Relaxed structures from a DFT study of an adlayer of Me-amd on Ru(0001)

They can include metastable forms and reference structures, such as a clean host or a free molecule. Learned potentials proposed many of the starting structures, and made any amorphous part.

A slab (C4H9N2Ru100), relaxed in rev-vdW-DF2 with the first 50 atoms held:
115
Lattice="13.5531 0 0 -6.7765 11.7373 0 0 0 25" pbc="T T F"
Ru 0 1.565 6
Ru 2.711 1.565 6
Ru 5.421 1.565 6
Ru 8.132 1.565 6
Ru 10.842 1.565 6
Ru -1.355 3.912 6
Ru 1.355 3.912 6
Ru 4.066 3.912 6
Ru 6.777 3.912 6
Ru 9.487 3.912 6
Ru -2.711 6.26 6
Ru 0 6.26 6
Ru 2.711 6.26 6
Ru 5.421 6.26 6
Ru 8.132 6.26 6
Ru -4.066 8.607 6
Ru -1.355 8.607 6
Ru 1.355 8.607 6
Ru 4.066 8.607 6
Ru 6.776 8.607 6
Ru -5.421 10.955 6
Ru -2.711 10.955 6
Ru 0 10.955 6
Ru 2.711 10.955 6
Ru 5.421 10.955 6
Ru 1.355 0.782 8.138
Ru 4.066 0.782 8.138
Ru 6.777 0.782 8.138
Ru 9.487 0.782 8.138
Ru 12.198 0.782 8.138
Ru 0 3.13 8.138
Ru 2.711 3.13 8.138
Ru 5.421 3.13 8.138
Ru 8.132 3.13 8.138
Ru 10.843 3.13 8.138
Ru -1.355 5.477 8.138
Ru 1.355 5.477 8.138
Ru 4.066 5.477 8.138
Ru 6.777 5.477 8.138
Ru 9.487 5.477 8.138
Ru -2.711 7.825 8.138
Ru 0 7.825 8.138
Ru 2.711 7.825 8.138
Ru 5.421 7.825 8.138
Ru 8.132 7.825 8.138
Ru -4.066 10.172 8.138
Ru -1.355 10.172 8.138
Ru 1.355 10.172 8.138
Ru 4.066 10.172 8.138
Ru 6.777 10.172 8.138
Ru -0.001 1.567 10.281
Ru 2.709 1.566 10.27
Ru 5.418 1.567 10.279
Ru 8.132 1.565 10.273
Ru 10.84 1.565 10.273
Ru -1.356 3.913 10.281
Ru 1.354 3.913 10.274
Ru 4.064 3.914 10.276
Ru 6.773 3.91 10.273
Ru 9.482 3.913 10.278
Ru -2.712 6.261 10.274
Ru -0.002 6.261 10.269
Ru 2.71 6.26 10.275
Ru 5.414 6.257 10.274
Ru 8.128 6.262 10.272
Ru -4.061 8.611 10.282
Ru -1.36 8.604 10.276
Ru 1.354 8.606 10.279
Ru 4.06 8.607 10.273
Ru 6.774 8.606 10.272
Ru -5.422 10.955 10.275
Ru -2.717 10.955 10.276
Ru 0 10.957 10.28
Ru 2.71 10.957 10.272
Ru 5.417 10.953 10.277
Ru 1.34 0.8 12.335
Ru 4.085 0.802 12.333
Ru 6.776 0.782 12.341
Ru 9.486 0.782 12.339
Ru 12.193 0.784 12.339
Ru 0.002 3.131 12.344
Ru 2.709 3.133 12.343
Ru 5.418 3.127 12.342
Ru 8.129 3.136 12.343
Ru 10.84 3.127 12.339
Ru -1.348 5.457 12.334
Ru 1.355 5.475 12.342
Ru 4.061 5.476 12.342
Ru 6.772 5.478 12.341
Ru 9.468 5.45 12.328
Ru 0.025 7.833 12.332
Ru 2.705 7.825 12.343
Ru 5.42 7.821 12.342
Ru 8.085 7.8 12.323
Ru -1.309 10.2 12.33
Ru 1.354 10.173 12.34
Ru 4.069 10.168 12.343
Ru 6.742 10.171 12.328
Ru -2.721 7.829 12.401
Ru -4.066 10.162 12.4
N -2.859 7.959 14.458
N -4.013 9.981 14.457
H 2.069 0.22 14.618
H -1.518 6.349 14.621
C -3.511 8.928 15.117
C -2.252 6.884 15.248
C -4.621 11.055 15.247
H -3.001 6.145 15.583
H -5.639 10.792 15.586
H -1.7 7.273 16.119
H -4.002 11.332 16.115
C -3.693 8.824 16.613
H -3.746 7.778 16.931
H -4.616 9.318 16.933
H -2.854 9.297 17.15

A slab (C4H9N2Ru100), relaxed in rev-vdW-DF2 with the first 50 atoms held:
115
Lattice="13.5531 0 0 -6.7765 11.7373 0 0 0 25" pbc="T T F"
Ru 0 1.565 6
Ru 2.711 1.565 6
Ru 5.421 1.565 6
Ru 8.132 1.565 6
Ru 10.842 1.565 6
Ru -1.355 3.912 6
Ru 1.355 3.912 6
Ru 4.066 3.912 6
Ru 6.777 3.912 6
Ru 9.487 3.912 6
Ru -2.711 6.26 6
Ru 0 6.26 6
Ru 2.711 6.26 6
Ru 5.421 6.26 6
Ru 8.132 6.26 6
Ru -4.066 8.607 6
Ru -1.355 8.607 6
Ru 1.355 8.607 6
Ru 4.066 8.607 6
Ru 6.776 8.607 6
Ru -5.421 10.955 6
Ru -2.711 10.955 6
Ru 0 10.955 6
Ru 2.711 10.955 6
Ru 5.421 10.955 6
Ru 1.355 0.782 8.138
Ru 4.066 0.782 8.138
Ru 6.777 0.782 8.138
Ru 9.487 0.782 8.138
Ru 12.198 0.782 8.138
Ru 0 3.13 8.138
Ru 2.711 3.13 8.138
Ru 5.421 3.13 8.138
Ru 8.132 3.13 8.138
Ru 10.843 3.13 8.138
Ru -1.355 5.477 8.138
Ru 1.355 5.477 8.138
Ru 4.066 5.477 8.138
Ru 6.777 5.477 8.138
Ru 9.487 5.477 8.138
Ru -2.711 7.825 8.138
Ru 0 7.825 8.138
Ru 2.711 7.825 8.138
Ru 5.421 7.825 8.138
Ru 8.132 7.825 8.138
Ru -4.066 10.172 8.138
Ru -1.355 10.172 8.138
Ru 1.355 10.172 8.138
Ru 4.066 10.172 8.138
Ru 6.777 10.172 8.138
Ru -0.002 1.568 10.264
Ru 2.709 1.566 10.276
Ru 5.42 1.563 10.274
Ru 8.132 1.564 10.273
Ru 10.842 1.566 10.276
Ru -1.354 3.914 10.274
Ru 1.353 3.914 10.274
Ru 4.066 3.912 10.273
Ru 6.776 3.897 10.277
Ru 9.485 3.913 10.272
Ru -2.711 6.258 10.275
Ru -0.001 6.26 10.275
Ru 2.709 6.258 10.275
Ru 5.407 6.265 10.271
Ru 8.144 6.266 10.274
Ru -4.069 8.602 10.282
Ru -1.356 8.605 10.28
Ru 1.355 8.605 10.28
Ru 4.066 8.604 10.28
Ru 6.776 8.606 10.269
Ru -5.417 10.956 10.267
Ru -2.711 10.951 10.281
Ru -0.001 10.954 10.273
Ru 2.709 10.951 10.28
Ru 5.416 10.957 10.265
Ru 1.377 0.807 12.324
Ru 4.063 0.779 12.34
Ru 6.777 0.778 12.339
Ru 9.491 0.777 12.34
Ru 12.174 0.808 12.324
Ru 0 3.129 12.34
Ru 2.714 3.132 12.34
Ru 5.41 3.114 12.338
Ru 8.142 3.115 12.338
Ru 10.839 3.131 12.341
Ru 6.778 5.425 12.309
Ru -1.356 5.476 12.344
Ru 1.357 5.475 12.343
Ru 4.041 5.468 12.337
Ru 9.516 5.465 12.336
Ru -2.707 7.819 12.346
Ru 0 7.823 12.343
Ru 2.708 7.819 12.346
Ru -4.036 10.18 12.337
Ru -1.357 10.168 12.343
Ru 1.359 10.169 12.344
Ru 4.037 10.182 12.334
Ru 5.456 7.812 12.387
Ru 8.097 7.823 12.387
Ru 6.781 10.193 12.375
N 6.774 7.742 14.2
H 7.05 5.601 14.296
N 6.781 10.053 14.446
H 0.274 0.381 14.664
C 6.777 6.473 14.945
C 6.703 8.868 15.005
C 6.78 11.252 15.286
H 5.798 6.241 15.391
H 7.567 6.453 15.714
H 5.778 11.449 15.704
H -6.035 11.18 16.101
C 6.538 8.703 16.491
H 5.785 7.936 16.716
H 7.484 8.381 16.956
H 6.225 9.635 16.967

A slab (C8H18N4Ru100), relaxed in rev-vdW-DF2 with the first 50 atoms held:
130
Lattice="13.5531 0 0 -6.7765 11.7373 0 0 0 25" pbc="T T F"
Ru 0 1.565 6
Ru 2.711 1.565 6
Ru 5.421 1.565 6
Ru 8.132 1.565 6
Ru 10.842 1.565 6
Ru -1.355 3.912 6
Ru 1.355 3.912 6
Ru 4.066 3.912 6
Ru 6.777 3.912 6
Ru 9.487 3.912 6
Ru -2.711 6.26 6
Ru 0 6.26 6
Ru 2.711 6.26 6
Ru 5.421 6.26 6
Ru 8.132 6.26 6
Ru -4.066 8.607 6
Ru -1.355 8.607 6
Ru 1.355 8.607 6
Ru 4.066 8.607 6
Ru 6.776 8.607 6
Ru -5.421 10.955 6
Ru -2.711 10.955 6
Ru 0 10.955 6
Ru 2.711 10.955 6
Ru 5.421 10.955 6
Ru 1.355 0.782 8.138
Ru 4.066 0.782 8.138
Ru 6.777 0.782 8.138
Ru 9.487 0.782 8.138
Ru 12.198 0.782 8.138
Ru 0 3.13 8.138
Ru 2.711 3.13 8.138
Ru 5.421 3.13 8.138
Ru 8.132 3.13 8.138
Ru 10.843 3.13 8.138
Ru -1.355 5.477 8.138
Ru 1.355 5.477 8.138
Ru 4.066 5.477 8.138
Ru 6.777 5.477 8.138
Ru 9.487 5.477 8.138
Ru -2.711 7.825 8.138
Ru 0 7.825 8.138
Ru 2.711 7.825 8.138
Ru 5.421 7.825 8.138
Ru 8.132 7.825 8.138
Ru -4.066 10.172 8.138
Ru -1.355 10.172 8.138
Ru 1.355 10.172 8.138
Ru 4.066 10.172 8.138
Ru 6.777 10.172 8.138
Ru 0.001 1.565 10.271
Ru 2.709 1.562 10.275
Ru 5.422 1.566 10.28
Ru 8.131 1.567 10.266
Ru 10.84 1.565 10.276
Ru -1.362 3.918 10.289
Ru 1.355 3.912 10.265
Ru 4.067 3.913 10.277
Ru 6.777 3.91 10.275
Ru 9.489 3.909 10.275
Ru -2.705 6.26 10.282
Ru -0.003 6.26 10.274
Ru 2.712 6.259 10.277
Ru 5.416 6.259 10.27
Ru 8.127 6.262 10.282
Ru -4.065 8.61 10.277
Ru -1.358 8.608 10.264
Ru 1.354 8.607 10.28
Ru 4.061 8.603 10.271
Ru 6.771 8.61 10.27
Ru -5.415 10.955 10.281
Ru -2.714 10.953 10.277
Ru -0.001 10.953 10.277
Ru 2.704 10.956 10.278
Ru 5.423 10.953 10.274
Ru 4.114 0.809 12.331
Ru 6.774 0.779 12.342
Ru 9.484 0.756 12.333
Ru 12.182 0.753 12.315
Ru 0.036 3.123 12.314
Ru 2.728 3.146 12.332
Ru 5.427 3.129 12.342
Ru 8.103 3.139 12.33
Ru 1.389 5.478 12.327
Ru 4.059 5.47 12.344
Ru 6.775 5.483 12.341
Ru 9.436 5.502 12.327
Ru -2.716 7.82 12.329
Ru 0.011 7.839 12.334
Ru 2.711 7.825 12.34
Ru 5.419 7.824 12.341
Ru 8.114 7.798 12.326
Ru -1.329 10.183 12.332
Ru 1.349 10.173 12.344
Ru 4.065 10.165 12.34
Ru 6.729 10.153 12.327
Ru 1.36 0.771 12.403
Ru 10.845 3.135 12.401
Ru -1.351 5.467 12.407
Ru -4.072 10.174 12.399
N 1.416 0.587 14.47
N 10.941 3.286 14.47
N -1.372 5.26 14.475
N -4.202 10.306 14.465
H 9.506 1.76 14.613
H 0.682 2.546 14.623
H -0.539 7.18 14.645
H -2.869 8.694 14.609
C -1.928 4.231 15.13
C -4.853 11.272 15.126
C -3.592 9.232 15.249
C 0.791 1.648 15.258
C 10.236 2.275 15.26
C -0.695 6.285 15.27
H -0.219 1.361 15.605
H 0.301 5.954 15.615
H -4.338 8.493 15.593
H 10.919 1.502 15.657
H 1.406 1.943 16.125
H 9.665 2.723 16.091
H -1.296 6.599 16.141
H -3.026 9.619 16.113
C -1.766 4.134 16.631
C -5.027 11.167 16.624
H -0.782 4.504 16.941
H -5.075 10.121 16.942
H 11.689 3.101 16.979
H -5.95 11.657 16.95
H -2.528 4.737 17.153
H -4.186 11.644 17.156

A slab (C8H18N4Ru100), relaxed in rev-vdW-DF2 with the first 50 atoms held:
130
Lattice="13.5531 0 0 -6.7765 11.7373 0 0 0 25" pbc="T T F"
Ru 0 1.565 6
Ru 2.711 1.565 6
Ru 5.421 1.565 6
Ru 8.132 1.565 6
Ru 10.842 1.565 6
Ru -1.355 3.912 6
Ru 1.355 3.912 6
Ru 4.066 3.912 6
Ru 6.777 3.912 6
Ru 9.487 3.912 6
Ru -2.711 6.26 6
Ru 0 6.26 6
Ru 2.711 6.26 6
Ru 5.421 6.26 6
Ru 8.132 6.26 6
Ru -4.066 8.607 6
Ru -1.355 8.607 6
Ru 1.355 8.607 6
Ru 4.066 8.607 6
Ru 6.776 8.607 6
Ru -5.421 10.955 6
Ru -2.711 10.955 6
Ru 0 10.955 6
Ru 2.711 10.955 6
Ru 5.421 10.955 6
Ru 1.355 0.782 8.138
Ru 4.066 0.782 8.138
Ru 6.777 0.782 8.138
Ru 9.487 0.782 8.138
Ru 12.198 0.782 8.138
Ru 0 3.13 8.138
Ru 2.711 3.13 8.138
Ru 5.421 3.13 8.138
Ru 8.132 3.13 8.138
Ru 10.843 3.13 8.138
Ru -1.355 5.477 8.138
Ru 1.355 5.477 8.138
Ru 4.066 5.477 8.138
Ru 6.777 5.477 8.138
Ru 9.487 5.477 8.138
Ru -2.711 7.825 8.138
Ru 0 7.825 8.138
Ru 2.711 7.825 8.138
Ru 5.421 7.825 8.138
Ru 8.132 7.825 8.138
Ru -4.066 10.172 8.138
Ru -1.355 10.172 8.138
Ru 1.355 10.172 8.138
Ru 4.066 10.172 8.138
Ru 6.777 10.172 8.138
Ru 0.001 1.561 10.281
Ru 2.709 1.567 10.261
Ru 5.42 1.562 10.28
Ru 8.127 1.565 10.262
Ru 10.848 1.564 10.264
Ru -1.356 3.913 10.273
Ru 1.357 3.912 10.272
Ru 4.064 3.912 10.271
Ru 6.777 3.913 10.272
Ru 9.486 3.9 10.266
Ru 2.71 6.244 10.278
Ru -2.7 6.267 10.273
Ru 0.001 6.258 10.272
Ru 5.419 6.258 10.271
Ru 8.122 6.265 10.271
Ru -4.066 8.605 10.269
Ru -1.36 8.599 10.283
Ru 1.342 8.609 10.277
Ru 4.078 8.61 10.28
Ru 6.777 8.602 10.277
Ru 0.001 10.946 10.282
Ru 5.417 10.944 10.285
Ru -5.426 10.954 10.269
Ru -2.705 10.952 10.27
Ru 2.71 10.951 10.266
Ru 1.331 0.804 12.325
Ru 4.09 0.803 12.326
Ru 6.747 0.787 12.33
Ru 12.232 0.782 12.335
Ru -0.005 3.126 12.34
Ru 2.712 3.123 12.338
Ru 5.429 3.124 12.339
Ru 8.096 3.141 12.321
Ru 10.874 3.14 12.321
Ru 9.49 5.418 12.308
Ru -1.324 5.466 12.336
Ru 1.345 5.46 12.341
Ru 4.078 5.459 12.341
Ru 6.751 5.467 12.336
Ru -0.021 7.808 12.341
Ru 2.712 7.766 12.312
Ru 5.448 7.806 12.339
Ru -1.324 10.171 12.342
Ru 6.75 10.172 12.338
Ru 9.497 0.8 12.371
Ru -2.744 7.825 12.394
Ru 8.162 7.811 12.389
Ru -4.056 10.192 12.372
Ru 1.385 10.155 12.388
Ru 4.035 10.17 12.393
N -4.084 7.749 14.205
N 2.695 10.088 14.202
H 9.831 5.638 14.317
H 3.056 7.972 14.314
N 9.489 0.66 14.445
N -4.072 10.059 14.447
H 3.168 0.34 14.733
H 9.996 2.663 14.738
C 2.697 8.821 14.949
C 9.474 6.485 14.956
C -4.22 8.877 14.996
C 2.566 11.215 14.995
C 9.47 1.859 15.277
H 8.479 6.21 15.341
H 1.701 8.546 15.331
C -4.105 11.259 15.278
H 8.436 2.205 15.455
H -5.144 11.584 15.473
H -3.34 6.505 15.777
H 3.434 8.836 15.771
H 9.986 1.706 16.238
H -3.572 11.118 16.231
C -4.566 8.719 16.453
C 2.233 11.058 16.456
H 8.252 7.915 16.586
H 1.517 10.239 16.599
H 8.564 0.234 16.86
H -4.993 9.639 16.861
H 3.131 10.819 17.05
H -3.678 8.456 17.052

A slab (C8H18N4Ru100), relaxed in rev-vdW-DF2 with the first 50 atoms held:
130
Lattice="13.5531 0 0 -6.7765 11.7373 0 0 0 25" pbc="T T F"
Ru 0 1.565 6
Ru 2.711 1.565 6
Ru 5.421 1.565 6
Ru 8.132 1.565 6
Ru 10.842 1.565 6
Ru -1.355 3.912 6
Ru 1.355 3.912 6
Ru 4.066 3.912 6
Ru 6.777 3.912 6
Ru 9.487 3.912 6
Ru -2.711 6.26 6
Ru 0 6.26 6
Ru 2.711 6.26 6
Ru 5.421 6.26 6
Ru 8.132 6.26 6
Ru -4.066 8.607 6
Ru -1.355 8.607 6
Ru 1.355 8.607 6
Ru 4.066 8.607 6
Ru 6.776 8.607 6
Ru -5.421 10.955 6
Ru -2.711 10.955 6
Ru 0 10.955 6
Ru 2.711 10.955 6
Ru 5.421 10.955 6
Ru 1.355 0.782 8.138
Ru 4.066 0.782 8.138
Ru 6.777 0.782 8.138
Ru 9.487 0.782 8.138
Ru 12.198 0.782 8.138
Ru 0 3.13 8.138
Ru 2.711 3.13 8.138
Ru 5.421 3.13 8.138
Ru 8.132 3.13 8.138
Ru 10.843 3.13 8.138
Ru -1.355 5.477 8.138
Ru 1.355 5.477 8.138
Ru 4.066 5.477 8.138
Ru 6.777 5.477 8.138
Ru 9.487 5.477 8.138
Ru -2.711 7.825 8.138
Ru 0 7.825 8.138
Ru 2.711 7.825 8.138
Ru 5.421 7.825 8.138
Ru 8.132 7.825 8.138
Ru -4.066 10.172 8.138
Ru -1.355 10.172 8.138
Ru 1.355 10.172 8.138
Ru 4.066 10.172 8.138
Ru 6.777 10.172 8.138
Ru 0.003 1.567 10.28
Ru 2.709 1.567 10.272
Ru 5.416 1.564 10.28
Ru 8.131 1.562 10.278
Ru 10.838 1.566 10.277
Ru -1.36 3.914 10.273
Ru 1.356 3.913 10.271
Ru 4.062 3.914 10.265
Ru 6.775 3.922 10.283
Ru 9.487 3.917 10.269
Ru -2.713 6.262 10.275
Ru -0.003 6.257 10.278
Ru 2.707 6.261 10.282
Ru 5.422 6.261 10.281
Ru 8.131 6.254 10.283
Ru -4.069 8.608 10.272
Ru -1.364 8.607 10.276
Ru 1.351 8.611 10.269
Ru 4.066 8.613 10.277
Ru 6.776 8.61 10.268
Ru -5.422 10.96 10.277
Ru -2.714 10.958 10.271
Ru -0.001 10.953 10.269
Ru 2.715 10.957 10.282
Ru 5.415 10.955 10.275
Ru 1.354 0.786 12.341
Ru 4.071 0.782 12.343
Ru 6.745 0.783 12.326
Ru 12.244 0.817 12.33
Ru 0.003 3.132 12.341
Ru 2.708 3.129 12.34
Ru 5.409 3.103 12.328
Ru 8.113 3.097 12.321
Ru 10.869 3.128 12.322
Ru -1.337 5.476 12.333
Ru 1.354 5.481 12.345
Ru 4.04 5.48 12.332
Ru 0 7.828 12.34
Ru 2.69 7.803 12.327
Ru 5.419 7.831 12.325
Ru -2.701 7.854 12.329
Ru 8.127 7.875 12.325
Ru 1.308 10.148 12.322
Ru -4.072 10.175 12.343
Ru -1.362 10.168 12.344
Ru 6.803 10.184 12.333
Ru 9.489 0.775 12.395
Ru 6.787 5.48 12.409
Ru 9.481 5.484 12.406
Ru 4.057 10.179 12.404
N 9.556 0.623 14.46
N 6.982 5.464 14.478
N 9.309 5.56 14.474
N 3.915 10.329 14.47
H 8.889 2.608 14.592
H 4.941 4.996 14.631
H -2.168 5.29 14.642
H 5.239 8.714 14.637
C 8.144 5.593 15.134
C 3.271 11.305 15.123
C 8.965 1.712 15.237
C 5.759 5.353 15.277
C -3.012 5.643 15.259
C 4.504 9.25 15.263
H 7.945 1.47 15.584
H -2.783 6.681 15.563
H 3.745 8.515 15.587
H 5.445 6.325 15.697
H 9.593 1.994 16.1
H 5.864 4.622 16.096
H 5.05 9.631 16.142
H 10.509 4.998 16.153
C 8.144 5.795 16.633
C 3.084 11.207 16.62
H 8.964 6.456 16.936
H 2.992 10.163 16.936
H 2.179 11.733 16.94
H 7.206 6.246 16.974
H 8.27 4.839 17.169
H 3.94 11.648 17.159

A slab (C8H18N4Ru100), relaxed in rev-vdW-DF2 with the first 50 atoms held:
130
Lattice="13.5531 0 0 -6.7765 11.7373 0 0 0 25" pbc="T T F"
Ru 0 1.565 6
Ru 2.711 1.565 6
Ru 5.421 1.565 6
Ru 8.132 1.565 6
Ru 10.842 1.565 6
Ru -1.355 3.912 6
Ru 1.355 3.912 6
Ru 4.066 3.912 6
Ru 6.777 3.912 6
Ru 9.487 3.912 6
Ru -2.711 6.26 6
Ru 0 6.26 6
Ru 2.711 6.26 6
Ru 5.421 6.26 6
Ru 8.132 6.26 6
Ru -4.066 8.607 6
Ru -1.355 8.607 6
Ru 1.355 8.607 6
Ru 4.066 8.607 6
Ru 6.776 8.607 6
Ru -5.421 10.955 6
Ru -2.711 10.955 6
Ru 0 10.955 6
Ru 2.711 10.955 6
Ru 5.421 10.955 6
Ru 1.355 0.782 8.138
Ru 4.066 0.782 8.138
Ru 6.777 0.782 8.138
Ru 9.487 0.782 8.138
Ru 12.198 0.782 8.138
Ru 0 3.13 8.138
Ru 2.711 3.13 8.138
Ru 5.421 3.13 8.138
Ru 8.132 3.13 8.138
Ru 10.843 3.13 8.138
Ru -1.355 5.477 8.138
Ru 1.355 5.477 8.138
Ru 4.066 5.477 8.138
Ru 6.777 5.477 8.138
Ru 9.487 5.477 8.138
Ru -2.711 7.825 8.138
Ru 0 7.825 8.138
Ru 2.711 7.825 8.138
Ru 5.421 7.825 8.138
Ru 8.132 7.825 8.138
Ru -4.066 10.172 8.138
Ru -1.355 10.172 8.138
Ru 1.355 10.172 8.138
Ru 4.066 10.172 8.138
Ru 6.777 10.172 8.138
Ru 0 1.57 10.297
Ru 2.712 1.556 10.262
Ru 5.422 1.561 10.28
Ru 8.13 1.562 10.266
Ru 10.842 1.558 10.269
Ru -1.353 3.912 10.271
Ru 1.348 3.904 10.271
Ru 4.074 3.919 10.27
Ru 6.772 3.909 10.277
Ru 9.483 3.915 10.262
Ru -2.706 6.258 10.275
Ru -0.009 6.269 10.269
Ru 2.722 6.271 10.272
Ru 5.421 6.261 10.271
Ru 8.131 6.26 10.279
Ru -4.062 8.595 10.268
Ru -1.357 8.612 10.271
Ru 1.358 8.607 10.271
Ru 4.065 8.608 10.272
Ru 6.779 8.612 10.268
Ru -5.424 10.962 10.276
Ru -2.709 10.959 10.276
Ru -0.004 10.956 10.278
Ru 2.708 10.954 10.274
Ru 5.425 10.957 10.287
Ru 9.475 0.748 12.326
Ru 6.783 0.78 12.343
Ru 12.2 0.75 12.341
Ru 5.439 3.142 12.337
Ru 8.098 3.136 12.321
Ru 2.738 3.168 12.309
Ru 1.403 5.516 12.303
Ru 4.086 5.488 12.335
Ru 6.779 5.474 12.342
Ru 9.464 5.492 12.325
Ru -2.681 7.8 12.33
Ru 2.718 7.842 12.34
Ru 5.431 7.83 12.337
Ru 8.119 7.794 12.328
Ru -0.009 7.853 12.336
Ru -1.324 10.165 12.335
Ru 1.354 10.168 12.344
Ru 4.07 10.172 12.342
Ru 6.748 10.173 12.338
Ru 1.4 0.776 12.391
Ru 4.04 0.798 12.39
Ru 10.826 3.108 12.374
Ru -0.038 3.172 12.379
Ru -1.332 5.458 12.388
Ru -4.07 10.132 12.372
N 2.713 0.813 14.206
N -0.642 4.383 14.216
H 2.328 2.914 14.294
H 1.343 5.191 14.342
N 10.933 3.187 14.449
N -4.069 10.246 14.457
H 9.436 1.755 14.73
H -4.611 8.253 14.766
C 2.693 2.082 14.947
C -1.684 3.922 15.001
C 0.429 5.05 14.972
C -3.927 11.428 15.005
H 3.683 2.376 15.33
C 9.886 2.597 15.279
H 0.139 6.049 15.334
C -4.043 9.044 15.281
H -3.009 8.671 15.408
H 9.077 3.322 15.48
H 1.954 2.059 15.769
H 0.783 4.431 15.816
H 10.284 2.205 16.228
H -4.506 9.204 16.267
C -1.735 4.299 16.459
C -3.585 11.592 16.463
H 3.895 0.685 16.6
H -1.422 5.342 16.596
H 10.806 4.194 16.86
H -3.119 10.688 16.864
H 2.295 0.077 17.065
H -1.06 3.671 17.064

A slab (C12H27N6Ru100), relaxed in rev-vdW-DF2 with the first 50 atoms held:
145
Lattice="13.5531 0 0 -6.7765 11.7373 0 0 0 25" pbc="T T F"
Ru 0 1.565 6
Ru 2.711 1.565 6
Ru 5.421 1.565 6
Ru 8.132 1.565 6
Ru 10.842 1.565 6
Ru -1.355 3.912 6
Ru 1.355 3.912 6
Ru 4.066 3.912 6
Ru 6.777 3.912 6
Ru 9.487 3.912 6
Ru -2.711 6.26 6
Ru 0 6.26 6
Ru 2.711 6.26 6
Ru 5.421 6.26 6
Ru 8.132 6.26 6
Ru -4.066 8.607 6
Ru -1.355 8.607 6
Ru 1.355 8.607 6
Ru 4.066 8.607 6
Ru 6.776 8.607 6
Ru -5.421 10.955 6
Ru -2.711 10.955 6
Ru 0 10.955 6
Ru 2.711 10.955 6
Ru 5.421 10.955 6
Ru 1.355 0.782 8.138
Ru 4.066 0.782 8.138
Ru 6.777 0.782 8.138
Ru 9.487 0.782 8.138
Ru 12.198 0.782 8.138
Ru 0 3.13 8.138
Ru 2.711 3.13 8.138
Ru 5.421 3.13 8.138
Ru 8.132 3.13 8.138
Ru 10.843 3.13 8.138
Ru -1.355 5.477 8.138
Ru 1.355 5.477 8.138
Ru 4.066 5.477 8.138
Ru 6.777 5.477 8.138
Ru 9.487 5.477 8.138
Ru -2.711 7.825 8.138
Ru 0 7.825 8.138
Ru 2.711 7.825 8.138
Ru 5.421 7.825 8.138
Ru 8.132 7.825 8.138
Ru -4.066 10.172 8.138
Ru -1.355 10.172 8.138
Ru 1.355 10.172 8.138
Ru 4.066 10.172 8.138
Ru 6.777 10.172 8.138
Ru 0 1.566 10.273
Ru 2.707 1.562 10.273
Ru 5.421 1.568 10.281
Ru 8.131 1.568 10.262
Ru 10.838 1.567 10.273
Ru -1.36 3.921 10.287
Ru 1.356 3.911 10.262
Ru 4.066 3.911 10.273
Ru 6.776 3.914 10.273
Ru 9.49 3.914 10.274
Ru -2.707 6.258 10.282
Ru -0.005 6.261 10.276
Ru 2.71 6.257 10.281
Ru 5.418 6.26 10.273
Ru 8.128 6.262 10.281
Ru -4.065 8.61 10.276
Ru -1.358 8.609 10.259
Ru 1.353 8.614 10.281
Ru 4.062 8.61 10.274
Ru 6.771 8.609 10.262
Ru 2.705 10.948 10.286
Ru -5.413 10.955 10.287
Ru -2.717 10.952 10.281
Ru 0.001 10.952 10.276
Ru 5.42 10.953 10.272
Ru 4.111 0.812 12.328
Ru 6.758 0.808 12.327
Ru 9.479 0.815 12.315
Ru 12.197 0.782 12.301
Ru 0.031 3.12 12.313
Ru 2.729 3.147 12.329
Ru 5.433 3.128 12.343
Ru 8.108 3.137 12.33
Ru 1.387 5.479 12.327
Ru 4.059 5.47 12.343
Ru 6.773 5.487 12.342
Ru 9.436 5.504 12.328
Ru -2.717 7.82 12.328
Ru 0.004 7.822 12.326
Ru 2.713 7.77 12.328
Ru 5.426 7.799 12.329
Ru 8.117 7.798 12.327
Ru -1.354 10.182 12.327
Ru 6.753 10.152 12.315
Ru 1.362 0.775 12.406
Ru 10.845 3.138 12.403
Ru -1.352 5.47 12.406
Ru -4.074 10.171 12.407
Ru 1.361 10.178 12.408
Ru 4.059 10.171 12.404
N 1.44 0.609 14.481
N 10.961 3.277 14.48
N -1.382 5.267 14.481
N 1.553 10.241 14.483
N 3.882 10.188 14.48
N -4.224 10.3 14.482
H 9.583 1.702 14.62
H 0.765 2.589 14.617
H -0.575 7.195 14.637
H -2.971 8.626 14.631
H 5.935 9.785 14.615
H -0.52 9.978 14.635
C -1.92 4.231 15.138
C 2.72 10.286 15.139
C -4.843 11.289 15.14
C 0.884 1.707 15.27
C 10.295 2.242 15.269
C -0.721 6.304 15.273
C -3.656 9.208 15.272
C 5.112 10.123 15.268
C 0.325 10.287 15.274
H 0.281 5.99 15.621
H -4.432 8.507 15.633
H 0.099 11.308 15.635
H -0.115 1.462 15.679
H 11.009 1.495 15.666
H 5.399 11.111 15.676
H 1.551 2.008 16.097
H 9.709 2.664 16.104
H -1.328 6.618 16.14
H 5.041 9.395 16.095
H -3.067 9.576 16.131
H 0.355 9.593 16.134
C -1.751 4.136 16.639
C 2.718 10.462 16.643
C -4.992 11.201 16.644
H -0.775 4.53 16.948
H 0.922 0.039 16.996
H 11.732 3.101 16.987
H -5.128 10.161 16.963
H 3.649 10.916 16.996
H 1.888 11.106 16.96
H -2.526 4.719 17.165
H 2.602 9.493 17.157
H -4.097 11.592 17.156
